BeCu2GeTe4 (I-42m)

This crystal was derived from BeCu2SiTe4 (I-42m; itself a constructed crystal) by replacing Si by Ge.

How was it computed?
We optimised the atoms and lattice with plane-wave r2SCAN in our DFT code, keeping the symmetry. For comparison we relaxed it with PBEsol (our DFT code), the machine-learned potential PET-OMAD-S and the hybrid HSE06 (our DFT code).

Computing times, on virtual CPUs of a shared AMD EPYC server
Method | k-points | One run
r2SCAN (our DFT code) | 9×9×9 | 4.1 min on 1 CPU
PBEsol (our DFT code) | 9×9×9 | 1.7 min on 1 CPU
mBEEF (VASP) | 9×9×9 | not given
r2SCAN+rVV10 (our DFT code) | 9×9×9 | 2.8 min on 1 CPU
HSE06 (our DFT code) | 9×9×9 | 2.3 min on 16 CPUs
PET-OMAD-S | n/a | under 1 s on 1 CPU
One run is the wall time to compute the 8-atom cell from scratch, at fixed geometry with those k-points, plus any analysis of its bands, orbitals and charges, which differs between methods.

The density of states is a broadened average over interpolated bands, and can be 20% or more from the value at the Fermi level itself.

Where are the atoms?
Tetragonal, I-42m (No. 121), with a = 5.869 Å, c = 11.933 Å
Be 2a (0, 0, 0)
Ge 2b (0, 0, 1/2)
Cu 4d (0, 1/2, 1/4)
Te 8i (0.263, 0.263, 0.3728)

What does the calculation predict?
Formation energy (eV/atom): r2SCAN gives −0.184, PBEsol gives −0.106, PET-OMAD-S gives −0.104, HSE06 gives −0.253
Volume per atom (Å³): r2SCAN gives 25.69, PBEsol gives 25.09, PET-OMAD-S gives 25.25, HSE06 gives 25.75
Bulk modulus (GPa): PBEsol gives 58, PET-OMAD-S gives 56
Density of states at E_F (states/eV per atom): r2SCAN gives 0.11, PBEsol gives 0.18
Shear modulus (GPa): PBEsol gives 26, PET-OMAD-S gives 25
Debye temperature from elasticity (K): PBEsol gives 238, PET-OMAD-S gives 232
Highest phonon at Γ (cm⁻¹): r2SCAN gives 452, PBEsol gives 467, PET-OMAD-S gives 464

It has no band gap in r2SCAN, and the states at the Fermi level are mainly Te p and Cu d.

What is known of its stability?
At 0 K, r2SCAN finds no imaginary vibration at the zone centre.